Relaxed structures from a DFT study of Si vacancy in YSi (Cmcm)

They can include metastable forms and reference structures, such as a clean host or a free molecule. Learned potentials proposed many of the starting structures, and made any amorphous part.

A periodic cell (Si47Y48), relaxed in r2SCAN:
95
Lattice="-8.57 -10.5623 0 8.57 -10.5623 0 -8.57 0 11.5222" pbc="T T T"
Y 0.017 -19.643 0.946
Si 6.428 -11.352 0.944
Y 4.269 -9.08 0.947
Si -4.287 -16.641 0.957
Si 0.001 -16.641 0.957
Y -2.143 -14.354 0.959
Y 2.132 -14.356 0.959
Si -6.402 -11.36 0.954
Si -2.143 -11.352 1.022
Si 2.118 -11.36 0.954
Y -4.244 -9.079 0.998
Y -0.042 -9.079 0.998
Si -4.284 -6.073 0.96
Si 0 -6.073 0.96
Y -2.142 -3.793 0.958
Y 2.153 -3.794 0.959
Si -2.142 -20.33 2.856
Y -2.143 -17.33 2.874
Si -4.284 -15.056 2.885
Si -0.001 -15.056 2.885
Y -4.267 -12.053 2.899
Y -0.018 -12.053 2.898
Y -8.56 -12.045 2.861
Y 4.275 -12.045 2.86
Si -6.414 -9.766 2.874
Si -2.142 -9.786 2.92
Si 2.129 -9.766 2.874
Y -6.425 -6.769 2.873
Y -2.142 -6.772 2.867
Y 2.14 -6.769 2.873
Si -4.29 -4.483 2.875
Si 0.005 -4.483 2.876
Si -10.712 -11.361 4.743
Y -4.288 -19.642 4.788
Si -4.286 -16.642 4.801
Si 0.001 -16.642 4.801
Y -6.427 -14.362 4.8
Y -2.142 -14.37 4.828
Si -6.427 -11.363 4.8
Si 2.143 -11.363 4.799
Y -8.567 -9.08 4.788
Y -4.288 -9.08 4.812
Y 0.003 -9.08 4.811
Si -4.286 -6.08 4.799
Si 0.001 -6.08 4.799
Y -6.427 -3.799 4.799
Y -2.143 -3.808 4.772
Si -2.142 -11.36 4.857
Y -6.425 -17.332 6.727
Y -2.142 -17.335 6.732
Si -8.571 -15.056 6.715
Si -4.29 -15.045 6.724
Y -8.588 -12.053 6.701
Y -4.295 -12.044 6.74
Y 0.01 -12.044 6.739
Si -10.713 -9.786 6.679
Si -6.441 -9.766 6.726
Si -2.142 -9.768 6.744
Si 2.156 -9.766 6.725
Y -6.43 -6.769 6.726
Y -2.143 -6.768 6.726
Si -8.565 -4.482 6.724
Si -4.284 -4.494 6.715
Y -4.267 -1.49 6.701
Si -8.569 -16.641 8.643
Si -4.284 -16.635 8.64
Y -10.713 -14.353 8.641
Y -6.438 -14.356 8.641
Y -2.142 -14.355 8.642
Si -10.712 -11.351 8.577
Si -6.452 -11.36 8.646
Y -12.814 -9.079 8.601
Y -8.611 -9.079 8.602
Si -8.57 -6.073 8.639
Si -4.286 -6.078 8.643
Y -6.417 -3.794 8.64
Si -6.402 -0.798 8.645
Si -2.142 -11.352 8.656
Y -4.302 -9.081 8.653
Y 0.017 -9.081 8.653
Y -10.713 -17.329 10.561
Y -6.415 -17.332 10.561
Si -8.571 -15.039 10.561
Si -4.289 -15.037 10.561
Y -12.793 -12.028 10.56
Y -8.632 -12.028 10.561
Y -4.299 -12.044 10.561
Si -14.93 -9.762 10.561
Si -6.495 -9.762 10.561
Si -2.142 -9.769 10.561
Y -6.44 -6.769 10.561
Y -10.712 -6.702 10.56
Si -8.565 -4.474 10.561
Si -4.284 -4.477 10.561
Y -8.556 -1.481 10.561

A periodic cell (Si47Y48), relaxed in r2SCAN:
95
Lattice="-8.57 -10.5623 0 8.57 -10.5623 0 -8.57 0 11.5222" pbc="T T T"
Y -0.001 -19.667 0.936
Si -6.408 -11.376 0.937
Si 6.406 -11.376 0.937
Si -0.001 -6.149 0.928
Si -0.001 -16.657 0.952
Si -4.241 -16.639 1.001
Y -2.119 -14.359 0.969
Y 2.117 -14.359 0.969
Si -2.14 -11.349 1.013
Si 2.138 -11.349 1.012
Y -4.272 -9.105 1.016
Y 4.27 -9.105 1.016
Si -4.332 -6.077 1.001
Y -2.154 -3.823 0.962
Y 2.151 -3.823 0.963
Y -0.001 -9.207 1.223
Y -8.571 -12.068 2.84
Si -2.146 -20.359 2.86
Y -2.13 -17.357 2.883
Si -4.272 -15.066 2.895
Si -0.001 -15.091 2.891
Y -4.267 -12.081 2.883
Y -0.001 -12.096 2.933
Y 4.265 -12.081 2.883
Si -6.426 -9.796 2.86
Si -2.174 -9.829 2.947
Si 2.172 -9.829 2.947
Y -6.442 -6.795 2.883
Y -2.144 -6.792 2.867
Y 2.142 -6.792 2.867
Si -4.301 -4.504 2.895
Si -0.001 -4.483 2.887
Si -10.717 -11.403 4.733
Si -6.425 -11.404 4.733
Y -4.286 -19.666 4.8
Si -4.286 -16.661 4.8
Si -0.001 -16.659 4.811
Y -6.431 -14.39 4.774
Y -2.141 -14.39 4.825
Y -8.571 -9.11 4.772
Y -4.286 -9.104 4.8
Y -0.001 -9.11 4.828
Si -4.286 -6.099 4.8
Si -0.001 -6.096 4.789
Y -6.431 -3.827 4.826
Y -2.141 -3.827 4.774
Si -2.147 -11.403 4.867
Si 2.145 -11.404 4.867
Y -6.442 -17.357 6.717
Y -2.144 -17.355 6.733
Si -8.571 -15.091 6.709
Si -4.3 -15.066 6.705
Y -8.571 -12.096 6.667
Y -4.305 -12.081 6.717
Si -10.744 -9.829 6.652
Si -6.398 -9.829 6.652
Si -2.146 -9.796 6.74
Si 2.144 -9.796 6.74
Y -6.429 -6.792 6.733
Y -2.13 -6.795 6.717
Si -8.571 -4.483 6.713
Si -4.272 -4.504 6.704
Y -4.267 -1.519 6.717
Y -0.001 -12.068 6.76
Y -8.571 -9.207 8.377
Si -8.571 -16.657 8.647
Si -4.332 -16.639 8.598
Y -10.689 -14.359 8.631
Y -6.454 -14.359 8.631
Y -2.154 -14.385 8.637
Si -10.71 -11.349 8.587
Si -6.432 -11.349 8.587
Y -12.842 -9.105 8.584
Y -4.3 -9.105 8.584
Si -4.241 -6.076 8.598
Y -6.419 -3.823 8.637
Si -2.164 -11.376 8.662
Y -0.001 -9.104 8.663
Si -8.571 -6.15 8.672
Si -6.408 -0.814 8.663
Y -10.724 -17.347 10.561
Y -6.419 -17.347 10.561
Si -12.808 -15.009 10.561
Si -8.571 -15.034 10.561
Si -4.334 -15.01 10.561
Y -12.786 -12.034 10.561
Y -8.571 -11.97 10.561
Y -4.356 -12.034 10.561
Si -14.946 -9.784 10.561
Si -2.196 -9.784 10.561
Si -8.571 -7.815 10.561
Y -10.926 -6.639 10.561
Y -6.217 -6.638 10.561
Si -8.571 -4.492 10.561
Y -8.571 -1.507 10.561
